Relaxed structures from a DFT study of the recoil ejection of Cl from the surface of initially bare W(110), then modified (added Cl: 4.7 per nm²)

They can include metastable forms, forms that only their symmetry keeps from distorting, and reference structures, such as a clean host or a free molecule. Many lattices were held, and may come from another functional. Learned potentials proposed many of the starting structures, and made any amorphous part.

A slab (4 Cl and 60 W atoms), relaxed in r2SCAN with the first 24 atoms held:
64
Lattice="10.4849 0 0 -3.8127 8.0879 0 0 0 24.8" pbc="T T F"
W 1.43 0.674 2
W 6.672 0.674 2
W -0.953 2.022 2
W 4.289 2.022 2
W 1.906 3.37 2
W 7.149 3.37 2
W -0.477 4.718 2
W 4.766 4.718 2
W -2.86 6.066 2
W 2.383 6.066 2
W 0 7.414 2
W 5.242 7.414 2
W 0 0 4.235
W 5.242 0 4.235
W 2.86 1.348 4.235
W 8.102 1.348 4.235
W 0.477 2.696 4.235
W 5.719 2.696 4.235
W -1.906 4.044 4.235
W 3.336 4.044 4.235
W 0.953 5.392 4.235
W 6.196 5.392 4.235
W -1.43 6.74 4.235
W 3.813 6.74 4.235
W 1.429 0.67 6.467
W 6.67 0.678 6.471
W -0.954 2.026 6.468
W 4.29 2.022 6.467
W 1.909 3.367 6.47
W 7.149 3.368 6.471
W -0.479 4.717 6.467
W 4.768 4.718 6.469
W 2.385 6.063 6.466
W 7.625 6.065 6.47
W 0 7.411 6.471
W 5.239 7.416 6.47
W 2.844 1.338 8.694
W 8.093 1.369 8.721
W 0.474 2.683 8.695
W 5.71 2.702 8.714
W 3.337 4.041 8.704
W -1.908 4.053 8.712
W 0.967 5.395 8.694
W 6.205 5.38 8.693
W -1.42 6.741 8.706
W 3.813 6.738 8.7
W 1.446 8.082 8.693
W 6.669 8.086 8.7
W 4.313 2 10.813
W -0.493 4.677 10.827
W 5.226 7.451 10.833
W 6.696 0.604 10.861
W 1.422 0.761 10.882
W -0.908 1.964 10.866
W 1.982 3.325 10.861
W 4.786 4.778 10.874
W 2.315 6.117 10.881
W 7.587 6.087 10.856
W 0.004 7.324 10.866
W 7.095 3.451 10.967
Cl 5.947 1.984 12.79
Cl -1.508 3.422 12.796
Cl 3.002 4.693 12.79
Cl -1.716 7.411 12.785
